Relaxed structures from a DFT study of Cu vacancy in Cu (Fm-3m)

They can include metastable forms and reference structures, such as a clean host or a free molecule. Learned potentials proposed many of the starting structures, and made any amorphous part.

A periodic cell (Cu108), relaxed in r2SCAN:
108
Lattice="-10.727 0 0 0 0 -10.727 0 -10.727 0" pbc="T T T"
Cu -7.151 -8.939 -8.939
Cu -3.576 -8.939 -8.939
Cu 0 -8.939 -8.939
Cu -8.939 -7.151 -8.939
Cu -5.364 -7.151 -8.939
Cu -1.788 -7.151 -8.939
Cu -7.151 -5.364 -8.939
Cu -3.576 -5.364 -8.939
Cu 0 -5.364 -8.939
Cu -8.939 -3.576 -8.939
Cu -5.364 -3.576 -8.939
Cu -1.788 -3.576 -8.939
Cu -7.151 -1.788 -8.939
Cu -3.576 -1.788 -8.939
Cu 0 -1.788 -8.939
Cu -8.939 0 -8.939
Cu -5.364 0 -8.939
Cu -1.788 0 -8.939
Cu -8.939 -8.939 -7.151
Cu -5.364 -8.939 -7.151
Cu -1.788 -8.939 -7.151
Cu -7.151 -7.151 -7.151
Cu -3.576 -7.151 -7.151
Cu 0 -7.151 -7.151
Cu -8.939 -5.364 -7.151
Cu -5.364 -5.364 -7.151
Cu -1.788 -5.364 -7.151
Cu -7.151 -3.576 -7.151
Cu -3.576 -3.576 -7.151
Cu 0 -3.576 -7.151
Cu -8.939 -1.788 -7.151
Cu -5.364 -1.788 -7.151
Cu -1.788 -1.788 -7.151
Cu -7.151 0 -7.151
Cu -3.576 0 -7.151
Cu 0 0 -7.151
Cu -7.151 -8.939 -5.364
Cu -3.576 -8.939 -5.364
Cu 0 -8.939 -5.364
Cu -8.939 -7.151 -5.364
Cu -5.364 -7.151 -5.364
Cu -1.788 -7.151 -5.364
Cu -7.151 -5.364 -5.364
Cu -3.576 -5.364 -5.364
Cu 0 -5.364 -5.364
Cu -8.939 -3.576 -5.364
Cu -5.364 -3.576 -5.364
Cu -1.788 -3.576 -5.364
Cu -7.151 -1.788 -5.364
Cu -3.576 -1.788 -5.364
Cu 0 -1.788 -5.364
Cu -8.939 0 -5.364
Cu -5.364 0 -5.364
Cu -1.788 0 -5.364
Cu -8.939 -8.939 -3.576
Cu -5.364 -8.939 -3.576
Cu -1.788 -8.939 -3.576
Cu -7.151 -7.151 -3.576
Cu -3.576 -7.151 -3.576
Cu 0 -7.151 -3.576
Cu -8.939 -5.364 -3.576
Cu -5.364 -5.364 -3.576
Cu -1.788 -5.364 -3.576
Cu -7.151 -3.576 -3.576
Cu -3.576 -3.576 -3.576
Cu 0 -3.576 -3.576
Cu -8.939 -1.788 -3.576
Cu -5.364 -1.788 -3.576
Cu -1.788 -1.788 -3.576
Cu -7.151 0 -3.576
Cu -3.576 0 -3.576
Cu 0 0 -3.576
Cu -7.151 -8.939 -1.788
Cu -3.576 -8.939 -1.788
Cu 0 -8.939 -1.788
Cu -8.939 -7.151 -1.788
Cu -5.364 -7.151 -1.788
Cu -1.788 -7.151 -1.788
Cu -7.151 -5.364 -1.788
Cu -3.576 -5.364 -1.788
Cu 0 -5.364 -1.788
Cu -8.939 -3.576 -1.788
Cu -5.364 -3.576 -1.788
Cu -1.788 -3.576 -1.788
Cu -7.151 -1.788 -1.788
Cu -3.576 -1.788 -1.788
Cu 0 -1.788 -1.788
Cu -8.939 0 -1.788
Cu -5.364 0 -1.788
Cu -1.788 0 -1.788
Cu -8.939 -8.939 0
Cu -5.364 -8.939 0
Cu -1.788 -8.939 0
Cu -7.151 -7.151 0
Cu -3.576 -7.151 0
Cu 0 -7.151 0
Cu -8.939 -5.364 0
Cu -5.364 -5.364 0
Cu -1.788 -5.364 0
Cu -7.151 -3.576 0
Cu -3.576 -3.576 0
Cu 0 -3.576 0
Cu -8.939 -1.788 0
Cu -5.364 -1.788 0
Cu -1.788 -1.788 0
Cu -7.151 0 0
Cu -3.576 0 0
Cu 0 0 0

A periodic cell (Cu107), relaxed in r2SCAN:
107
Lattice="-10.727 0 0 0 0 -10.727 0 -10.727 0" pbc="T T T"
Cu -7.16 -10.721 -10.722
Cu -3.568 -10.721 -10.722
Cu 0 -10.706 -10.708
Cu -8.96 -8.939 -10.708
Cu -5.364 -8.939 -10.724
Cu -1.768 -8.939 -10.708
Cu -7.16 -7.158 -10.722
Cu -3.568 -7.158 -10.722
Cu -0.001 -7.172 -10.708
Cu -8.946 -5.372 -10.722
Cu -5.364 -5.367 -10.726
Cu -1.782 -5.372 -10.722
Cu -7.155 -3.576 -10.726
Cu -3.572 -3.576 -10.726
Cu 0 -3.576 -10.724
Cu -8.946 -1.78 -10.722
Cu -5.364 -1.784 -10.726
Cu -1.782 -1.78 -10.722
Cu -8.96 -10.707 -8.94
Cu -5.364 -10.723 -8.94
Cu -1.768 -10.707 -8.941
Cu -7.164 -8.94 -8.94
Cu -3.564 -8.939 -8.94
Cu -8.96 -7.172 -8.94
Cu -5.364 -7.156 -8.94
Cu -1.769 -7.172 -8.94
Cu -7.154 -5.366 -8.94
Cu -3.574 -5.366 -8.94
Cu -0.001 -5.376 -8.94
Cu -8.944 -3.576 -8.94
Cu -5.364 -3.576 -8.94
Cu -1.784 -3.576 -8.94
Cu -7.154 -1.786 -8.94
Cu -3.574 -1.786 -8.94
Cu 0 -1.776 -8.94
Cu -7.16 -10.721 -7.159
Cu -3.568 -10.721 -7.159
Cu 0 -10.706 -7.173
Cu -8.96 -8.939 -7.172
Cu -5.364 -8.939 -7.157
Cu -1.768 -8.939 -7.172
Cu -7.16 -7.157 -7.159
Cu -3.568 -7.158 -7.158
Cu -0.001 -7.172 -7.173
Cu -8.946 -5.372 -7.159
Cu -5.364 -5.367 -7.155
Cu -1.782 -5.372 -7.159
Cu -7.156 -3.576 -7.155
Cu -3.572 -3.576 -7.155
Cu -0.001 -3.576 -7.157
Cu -8.946 -1.78 -7.159
Cu -5.364 -1.784 -7.155
Cu -1.782 -1.779 -7.159
Cu -8.946 -10.721 -5.373
Cu -5.364 -10.724 -5.368
Cu -1.782 -10.721 -5.373
Cu -7.154 -8.939 -5.367
Cu -3.574 -8.939 -5.367
Cu 0 -8.939 -5.377
Cu -8.946 -7.157 -5.373
Cu -5.364 -7.154 -5.368
Cu -1.782 -7.157 -5.373
Cu -7.156 -5.367 -5.368
Cu -3.573 -5.367 -5.368
Cu -0.001 -5.366 -5.367
Cu -8.942 -3.576 -5.369
Cu -5.364 -3.576 -5.367
Cu -1.786 -3.576 -5.369
Cu -7.156 -1.784 -5.368
Cu -3.572 -1.784 -5.369
Cu -0.001 -1.786 -5.367
Cu -7.156 -10.724 -3.577
Cu -3.572 -10.725 -3.577
Cu -0.001 -10.723 -3.577
Cu -8.944 -8.939 -3.577
Cu -5.364 -8.939 -3.577
Cu -1.784 -8.939 -3.577
Cu -7.156 -7.154 -3.577
Cu -3.572 -7.154 -3.577
Cu -0.001 -7.156 -3.577
Cu -8.942 -5.367 -3.577
Cu -5.364 -5.365 -3.577
Cu -1.786 -5.367 -3.577
Cu -7.154 -3.576 -3.577
Cu -3.574 -3.576 -3.577
Cu 0 -3.576 -3.577
Cu -8.942 -1.784 -3.577
Cu -5.364 -1.786 -3.577
Cu -1.786 -1.784 -3.577
Cu -8.946 -10.721 -1.781
Cu -5.364 -10.725 -1.785
Cu -1.782 -10.721 -1.781
Cu -7.154 -8.939 -1.787
Cu -3.574 -8.939 -1.787
Cu -0.001 -8.939 -1.777
Cu -8.946 -7.157 -1.781
Cu -5.364 -7.154 -1.785
Cu -1.782 -7.157 -1.781
Cu -7.156 -5.367 -1.785
Cu -3.572 -5.367 -1.785
Cu 0 -5.366 -1.787
Cu -8.942 -3.576 -1.785
Cu -5.364 -3.576 -1.787
Cu -1.786 -3.576 -1.785
Cu -7.156 -1.784 -1.785
Cu -3.572 -1.784 -1.785
Cu 0 -1.786 -1.787

A periodic cell (Cu256), relaxed in r2SCAN:
256
Lattice="-14.3026 0 0 0 0 -14.3026 0 -14.3026 0" pbc="T T T"
Cu -10.727 -12.515 -12.515
Cu -7.151 -12.515 -12.515
Cu -3.576 -12.515 -12.515
Cu 0 -12.515 -12.515
Cu -12.515 -10.727 -12.515
Cu -8.939 -10.727 -12.515
Cu -5.363 -10.727 -12.515
Cu -1.788 -10.727 -12.515
Cu -10.727 -8.939 -12.515
Cu -7.151 -8.939 -12.515
Cu -3.576 -8.939 -12.515
Cu 0 -8.939 -12.515
Cu -12.515 -7.151 -12.515
Cu -8.939 -7.151 -12.515
Cu -5.363 -7.151 -12.515
Cu -1.788 -7.151 -12.515
Cu -10.727 -5.363 -12.515
Cu -7.151 -5.363 -12.515
Cu -3.576 -5.363 -12.515
Cu 0 -5.363 -12.515
Cu -12.515 -3.576 -12.515
Cu -8.939 -3.576 -12.515
Cu -5.363 -3.576 -12.515
Cu -1.788 -3.576 -12.515
Cu -10.727 -1.788 -12.515
Cu -7.151 -1.788 -12.515
Cu -3.576 -1.788 -12.515
Cu 0 -1.788 -12.515
Cu -12.515 0 -12.515
Cu -8.939 0 -12.515
Cu -5.363 0 -12.515
Cu -1.788 0 -12.515
Cu -12.515 -12.515 -10.727
Cu -8.939 -12.515 -10.727
Cu -5.363 -12.515 -10.727
Cu -1.788 -12.515 -10.727
Cu -10.727 -10.727 -10.727
Cu -7.151 -10.727 -10.727
Cu -3.576 -10.727 -10.727
Cu 0 -10.727 -10.727
Cu -12.515 -8.939 -10.727
Cu -8.939 -8.939 -10.727
Cu -5.363 -8.939 -10.727
Cu -1.788 -8.939 -10.727
Cu -10.727 -7.151 -10.727
Cu -7.151 -7.151 -10.727
Cu -3.576 -7.151 -10.727
Cu 0 -7.151 -10.727
Cu -12.515 -5.363 -10.727
Cu -8.939 -5.363 -10.727
Cu -5.363 -5.363 -10.727
Cu -1.788 -5.363 -10.727
Cu -10.727 -3.576 -10.727
Cu -7.151 -3.576 -10.727
Cu -3.576 -3.576 -10.727
Cu 0 -3.576 -10.727
Cu -12.515 -1.788 -10.727
Cu -8.939 -1.788 -10.727
Cu -5.363 -1.788 -10.727
Cu -1.788 -1.788 -10.727
Cu -10.727 0 -10.727
Cu -7.151 0 -10.727
Cu -3.576 0 -10.727
Cu 0 0 -10.727
Cu -10.727 -12.515 -8.939
Cu -7.151 -12.515 -8.939
Cu -3.576 -12.515 -8.939
Cu 0 -12.515 -8.939
Cu -12.515 -10.727 -8.939
Cu -8.939 -10.727 -8.939
Cu -5.363 -10.727 -8.939
Cu -1.788 -10.727 -8.939
Cu -10.727 -8.939 -8.939
Cu -7.151 -8.939 -8.939
Cu -3.576 -8.939 -8.939
Cu 0 -8.939 -8.939
Cu -12.515 -7.151 -8.939
Cu -8.939 -7.151 -8.939
Cu -5.363 -7.151 -8.939
Cu -1.788 -7.151 -8.939
Cu -10.727 -5.363 -8.939
Cu -7.151 -5.363 -8.939
Cu -3.576 -5.363 -8.939
Cu 0 -5.363 -8.939
Cu -12.515 -3.576 -8.939
Cu -8.939 -3.576 -8.939
Cu -5.363 -3.576 -8.939
Cu -1.788 -3.576 -8.939
Cu -10.727 -1.788 -8.939
Cu -7.151 -1.788 -8.939
Cu -3.576 -1.788 -8.939
Cu 0 -1.788 -8.939
Cu -12.515 0 -8.939
Cu -8.939 0 -8.939
Cu -5.363 0 -8.939
Cu -1.788 0 -8.939
Cu -12.515 -12.515 -7.151
Cu -8.939 -12.515 -7.151
Cu -5.363 -12.515 -7.151
Cu -1.788 -12.515 -7.151
Cu -10.727 -10.727 -7.151
Cu -7.151 -10.727 -7.151
Cu -3.576 -10.727 -7.151
Cu 0 -10.727 -7.151
Cu -12.515 -8.939 -7.151
Cu -8.939 -8.939 -7.151
Cu -5.363 -8.939 -7.151
Cu -1.788 -8.939 -7.151
Cu -10.727 -7.151 -7.151
Cu -7.151 -7.151 -7.151
Cu -3.576 -7.151 -7.151
Cu 0 -7.151 -7.151
Cu -12.515 -5.363 -7.151
Cu -8.939 -5.363 -7.151
Cu -5.363 -5.363 -7.151
Cu -1.788 -5.363 -7.151
Cu -10.727 -3.576 -7.151
Cu -7.151 -3.576 -7.151
Cu -3.576 -3.576 -7.151
Cu 0 -3.576 -7.151
Cu -12.515 -1.788 -7.151
Cu -8.939 -1.788 -7.151
Cu -5.363 -1.788 -7.151
Cu -1.788 -1.788 -7.151
Cu -10.727 0 -7.151
Cu -7.151 0 -7.151
Cu -3.576 0 -7.151
Cu 0 0 -7.151
Cu -10.727 -12.515 -5.363
Cu -7.151 -12.515 -5.363
Cu -3.576 -12.515 -5.363
Cu 0 -12.515 -5.363
Cu -12.515 -10.727 -5.363
Cu -8.939 -10.727 -5.363
Cu -5.363 -10.727 -5.363
Cu -1.788 -10.727 -5.363
Cu -10.727 -8.939 -5.363
Cu -7.151 -8.939 -5.363
Cu -3.576 -8.939 -5.363
Cu 0 -8.939 -5.363
Cu -12.515 -7.151 -5.363
Cu -8.939 -7.151 -5.363
Cu -5.363 -7.151 -5.363
Cu -1.788 -7.151 -5.363
Cu -10.727 -5.363 -5.363
Cu -7.151 -5.363 -5.363
Cu -3.576 -5.363 -5.363
Cu 0 -5.363 -5.363
Cu -12.515 -3.576 -5.363
Cu -8.939 -3.576 -5.363
Cu -5.363 -3.576 -5.363
Cu -1.788 -3.576 -5.363
Cu -10.727 -1.788 -5.363
Cu -7.151 -1.788 -5.363
Cu -3.576 -1.788 -5.363
Cu 0 -1.788 -5.363
Cu -12.515 0 -5.363
Cu -8.939 0 -5.363
Cu -5.363 0 -5.363
Cu -1.788 0 -5.363
Cu -12.515 -12.515 -3.576
Cu -8.939 -12.515 -3.576
Cu -5.363 -12.515 -3.576
Cu -1.788 -12.515 -3.576
Cu -10.727 -10.727 -3.576
Cu -7.151 -10.727 -3.576
Cu -3.576 -10.727 -3.576
Cu 0 -10.727 -3.576
Cu -12.515 -8.939 -3.576
Cu -8.939 -8.939 -3.576
Cu -5.363 -8.939 -3.576
Cu -1.788 -8.939 -3.576
Cu -10.727 -7.151 -3.576
Cu -7.151 -7.151 -3.576
Cu -3.576 -7.151 -3.576
Cu 0 -7.151 -3.576
Cu -12.515 -5.363 -3.576
Cu -8.939 -5.363 -3.576
Cu -5.363 -5.363 -3.576
Cu -1.788 -5.363 -3.576
Cu -10.727 -3.576 -3.576
Cu -7.151 -3.576 -3.576
Cu -3.576 -3.576 -3.576
Cu 0 -3.576 -3.576
Cu -12.515 -1.788 -3.576
Cu -8.939 -1.788 -3.576
Cu -5.363 -1.788 -3.576
Cu -1.788 -1.788 -3.576
Cu -10.727 0 -3.576
Cu -7.151 0 -3.576
Cu -3.576 0 -3.576
Cu 0 0 -3.576
Cu -10.727 -12.515 -1.788
Cu -7.151 -12.515 -1.788
Cu -3.576 -12.515 -1.788
Cu 0 -12.515 -1.788
Cu -12.515 -10.727 -1.788
Cu -8.939 -10.727 -1.788
Cu -5.363 -10.727 -1.788
Cu -1.788 -10.727 -1.788
Cu -10.727 -8.939 -1.788
Cu -7.151 -8.939 -1.788
Cu -3.576 -8.939 -1.788
Cu 0 -8.939 -1.788
Cu -12.515 -7.151 -1.788
Cu -8.939 -7.151 -1.788
Cu -5.363 -7.151 -1.788
Cu -1.788 -7.151 -1.788
Cu -10.727 -5.363 -1.788
Cu -7.151 -5.363 -1.788
Cu -3.576 -5.363 -1.788
Cu 0 -5.363 -1.788
Cu -12.515 -3.576 -1.788
Cu -8.939 -3.576 -1.788
Cu -5.363 -3.576 -1.788
Cu -1.788 -3.576 -1.788
Cu -10.727 -1.788 -1.788
Cu -7.151 -1.788 -1.788
Cu -3.576 -1.788 -1.788
Cu 0 -1.788 -1.788
Cu -12.515 0 -1.788
Cu -8.939 0 -1.788
Cu -5.363 0 -1.788
Cu -1.788 0 -1.788
Cu -12.515 -12.515 0
Cu -8.939 -12.515 0
Cu -5.363 -12.515 0
Cu -1.788 -12.515 0
Cu -10.727 -10.727 0
Cu -7.151 -10.727 0
Cu -3.576 -10.727 0
Cu 0 -10.727 0
Cu -12.515 -8.939 0
Cu -8.939 -8.939 0
Cu -5.363 -8.939 0
Cu -1.788 -8.939 0
Cu -10.727 -7.151 0
Cu -7.151 -7.151 0
Cu -3.576 -7.151 0
Cu 0 -7.151 0
Cu -12.515 -5.363 0
Cu -8.939 -5.363 0
Cu -5.363 -5.363 0
Cu -1.788 -5.363 0
Cu -10.727 -3.576 0
Cu -7.151 -3.576 0
Cu -3.576 -3.576 0
Cu 0 -3.576 0
Cu -12.515 -1.788 0
Cu -8.939 -1.788 0
Cu -5.363 -1.788 0
Cu -1.788 -1.788 0
Cu -10.727 0 0
Cu -7.151 0 0
Cu -3.576 0 0
Cu 0 0 0

A periodic cell (Cu255), relaxed in r2SCAN:
255
Lattice="-14.3026 0 0 0 0 -14.3026 0 -14.3026 0" pbc="T T T"
Cu -10.736 -14.296 -14.296
Cu -3.567 -14.295 -14.296
Cu 0 -14.281 -14.282
Cu -12.536 -12.515 -14.281
Cu -8.94 -12.515 -14.3
Cu -5.363 -12.514 -14.301
Cu -1.766 -12.514 -14.282
Cu -10.736 -10.734 -14.296
Cu -3.567 -10.734 -14.296
Cu 0 -10.748 -14.282
Cu -12.522 -8.948 -14.296
Cu -1.781 -8.948 -14.296
Cu 0 -7.152 -14.3
Cu -3.572 -3.572 -14.301
Cu 0 -3.575 -14.3
Cu -12.521 -1.779 -14.296
Cu -8.943 -1.784 -14.301
Cu -1.781 -1.779 -14.296
Cu -12.536 -14.281 -12.515
Cu -8.94 -14.3 -12.515
Cu -5.363 -14.3 -12.515
Cu -1.766 -14.281 -12.515
Cu -10.739 -12.515 -12.515
Cu -7.151 -12.515 -12.515
Cu -3.563 -12.515 -12.515
Cu -12.536 -10.748 -12.515
Cu -8.94 -10.729 -12.515
Cu -5.363 -10.729 -12.515
Cu -1.767 -10.748 -12.515
Cu 0 -8.951 -12.515
Cu -10.73 -8.942 -12.515
Cu -7.151 -8.941 -12.515
Cu -3.572 -8.942 -12.515
Cu -12.517 -7.152 -12.515
Cu -8.941 -7.153 -12.515
Cu -5.362 -7.153 -12.515
Cu -1.785 -7.152 -12.515
Cu -10.729 -5.363 -12.515
Cu -7.152 -5.363 -12.515
Cu -3.574 -5.363 -12.515
Cu 0 -5.363 -12.515
Cu -12.517 -3.575 -12.515
Cu -8.941 -3.574 -12.515
Cu -5.362 -3.574 -12.515
Cu -1.785 -3.575 -12.515
Cu -10.73 -1.784 -12.515
Cu -7.151 -1.786 -12.515
Cu -3.573 -1.784 -12.515
Cu 0 -1.776 -12.515
Cu -10.736 -14.296 -10.734
Cu -3.567 -14.296 -10.734
Cu 0 -14.282 -10.748
Cu -12.536 -12.515 -10.748
Cu -8.94 -12.515 -10.73
Cu -5.363 -12.515 -10.73
Cu -1.767 -12.515 -10.748
Cu -10.736 -10.734 -10.734
Cu -7.151 -10.727 -10.728
Cu -3.567 -10.734 -10.734
Cu 0 -10.748 -10.749
Cu -12.521 -8.948 -10.734
Cu -8.943 -8.942 -10.729
Cu -5.36 -8.943 -10.729
Cu -1.781 -8.948 -10.734
Cu -10.73 -7.155 -10.729
Cu -7.151 -7.153 -10.728
Cu -3.572 -7.155 -10.729
Cu 0 -7.152 -10.73
Cu -12.515 -5.363 -10.728
Cu -8.941 -5.363 -10.728
Cu -5.362 -5.363 -10.728
Cu -1.787 -5.363 -10.728
Cu -10.73 -3.572 -10.729
Cu -7.151 -3.574 -10.728
Cu -3.572 -3.572 -10.729
Cu 0 -3.575 -10.73
Cu -12.522 -1.779 -10.734
Cu -8.943 -1.784 -10.729
Cu -5.36 -1.784 -10.729
Cu -1.781 -1.779 -10.734
Cu -7.151 0 -10.728
Cu 0 -12.514 -8.951
Cu -12.521 -14.296 -8.948
Cu -8.943 -14.301 -8.943
Cu -5.36 -14.301 -8.943
Cu -1.781 -14.296 -8.948
Cu -10.73 -12.515 -8.943
Cu -7.151 -12.515 -8.941
Cu -3.573 -12.515 -8.942
Cu -12.521 -10.733 -8.948
Cu -8.943 -10.729 -8.943
Cu -5.36 -10.728 -8.943
Cu -1.781 -10.733 -8.948
Cu -10.732 -8.944 -8.944
Cu -7.152 -8.941 -8.941
Cu -3.571 -8.944 -8.944
Cu 0 -8.942 -8.943
Cu -12.516 -7.155 -8.943
Cu -8.941 -7.153 -8.941
Cu -5.362 -7.153 -8.941
Cu -1.786 -7.155 -8.943
Cu -10.728 -5.363 -8.941
Cu -7.151 -5.363 -8.941
Cu -3.574 -5.363 -8.941
Cu 0 -5.363 -8.941
Cu -12.516 -3.572 -8.943
Cu -8.941 -3.574 -8.941
Cu -5.362 -3.574 -8.941
Cu -1.786 -3.572 -8.943
Cu -10.732 -1.783 -8.944
Cu -7.151 -1.786 -8.941
Cu -3.571 -1.783 -8.944
Cu 0 -1.784 -8.942
Cu -10.73 -14.301 -7.155
Cu -3.572 -14.301 -7.155
Cu 0 -14.3 -7.152
Cu -12.517 -12.515 -7.152
Cu -8.941 -12.515 -7.153
Cu -5.362 -12.514 -7.153
Cu -1.786 -12.515 -7.152
Cu -10.731 -10.729 -7.155
Cu -7.152 -10.727 -7.154
Cu -3.572 -10.728 -7.155
Cu 0 -10.73 -7.152
Cu -12.516 -8.943 -7.155
Cu -8.941 -8.941 -7.154
Cu -5.362 -8.941 -7.154
Cu -1.786 -8.943 -7.155
Cu -10.729 -7.153 -7.153
Cu -7.151 -7.152 -7.153
Cu -3.574 -7.153 -7.154
Cu 0 -7.153 -7.153
Cu -12.516 -5.363 -7.153
Cu -8.94 -5.363 -7.153
Cu -5.362 -5.363 -7.152
Cu -1.787 -5.363 -7.154
Cu -10.729 -3.574 -7.153
Cu -7.151 -3.575 -7.153
Cu -3.574 -3.574 -7.154
Cu 0 -3.574 -7.153
Cu -12.516 -1.784 -7.155
Cu -8.941 -1.786 -7.154
Cu -5.362 -1.786 -7.154
Cu -1.786 -1.784 -7.155
Cu -7.151 0.001 -7.154
Cu -10.729 -12.515 -5.364
Cu -7.151 -12.515 -5.364
Cu -3.574 -12.514 -5.364
Cu 0 -12.515 -5.364
Cu -12.515 -10.727 -5.364
Cu -8.941 -10.728 -5.364
Cu -5.362 -10.727 -5.364
Cu -1.787 -10.727 -5.364
Cu -10.728 -8.941 -5.364
Cu -7.152 -8.94 -5.364
Cu -3.574 -8.941 -5.364
Cu 0 -8.941 -5.364
Cu -12.516 -7.153 -5.363
Cu -8.94 -7.152 -5.364
Cu -5.362 -7.152 -5.364
Cu -1.787 -7.153 -5.364
Cu -10.728 -5.363 -5.364
Cu -7.151 -5.363 -5.364
Cu -3.574 -5.363 -5.364
Cu 0 -5.363 -5.364
Cu -12.516 -3.574 -5.364
Cu -8.94 -3.575 -5.364
Cu -5.362 -3.575 -5.364
Cu -1.787 -3.574 -5.364
Cu -10.728 -1.786 -5.364
Cu -7.151 -1.786 -5.364
Cu -3.574 -1.786 -5.364
Cu 0 -1.786 -5.364
Cu -12.515 0.001 -5.364
Cu -8.941 0.001 -5.364
Cu -5.361 0.001 -5.364
Cu -1.788 0.001 -5.364
Cu -10.73 -14.301 -3.572
Cu -3.572 -14.301 -3.572
Cu 0 -14.3 -3.576
Cu -12.518 -12.515 -3.576
Cu -8.941 -12.515 -3.574
Cu -5.362 -12.515 -3.575
Cu -1.785 -12.515 -3.576
Cu -10.73 -10.729 -3.572
Cu -7.152 -10.728 -3.574
Cu -3.572 -10.729 -3.573
Cu 0 -10.73 -3.576
Cu -12.517 -8.943 -3.572
Cu -8.941 -8.941 -3.574
Cu -5.362 -8.941 -3.574
Cu -1.786 -8.942 -3.573
Cu -10.729 -7.153 -3.574
Cu -7.151 -7.152 -3.575
Cu -3.574 -7.153 -3.574
Cu 0 -7.153 -3.575
Cu -12.516 -5.363 -3.574
Cu -8.94 -5.363 -3.575
Cu -5.362 -5.363 -3.575
Cu -1.787 -5.363 -3.574
Cu -10.729 -3.573 -3.574
Cu -7.151 -3.574 -3.575
Cu -3.574 -3.573 -3.574
Cu 0 -3.574 -3.575
Cu -12.517 -1.784 -3.572
Cu -8.941 -1.786 -3.574
Cu -5.362 -1.786 -3.574
Cu -1.786 -1.784 -3.572
Cu -7.151 0.001 -3.574
Cu -12.522 -14.296 -1.779
Cu -8.943 -14.301 -1.784
Cu -5.36 -14.301 -1.785
Cu -1.781 -14.296 -1.779
Cu -10.73 -12.515 -1.785
Cu -7.151 -12.514 -1.786
Cu -3.572 -12.514 -1.785
Cu 0 -12.515 -1.776
Cu -12.522 -10.734 -1.779
Cu -8.943 -10.729 -1.785
Cu -5.36 -10.728 -1.785
Cu -1.781 -10.734 -1.779
Cu -10.732 -8.944 -1.783
Cu -7.152 -8.941 -1.787
Cu -3.571 -8.944 -1.784
Cu 0 -8.942 -1.785
Cu -12.516 -7.155 -1.785
Cu -8.941 -7.153 -1.786
Cu -5.362 -7.153 -1.786
Cu -1.786 -7.155 -1.785
Cu -10.728 -5.363 -1.787
Cu -7.151 -5.363 -1.787
Cu -3.574 -5.363 -1.786
Cu 0 -5.363 -1.786
Cu -12.517 -3.572 -1.785
Cu -8.941 -3.574 -1.786
Cu -5.361 -3.574 -1.786
Cu -1.786 -3.572 -1.784
Cu -10.732 -1.783 -1.783
Cu -7.151 -1.786 -1.786
Cu -3.571 -1.783 -1.783
Cu 0 -1.784 -1.785
Cu -7.151 -10.727 0
Cu -8.943 -8.943 0.001
Cu -5.36 -8.943 0.001
Cu -10.73 -7.155 0.001
Cu -7.151 -7.153 0.001
Cu -3.572 -7.155 0.001
Cu -12.515 -5.363 0
Cu -8.941 -5.363 0.001
Cu -5.362 -5.363 0.001
Cu -1.787 -5.363 0
Cu -10.73 -3.572 0.001
Cu -7.151 -3.573 0.001
Cu -5.36 -1.784 0.001
Cu -7.151 0.001 0
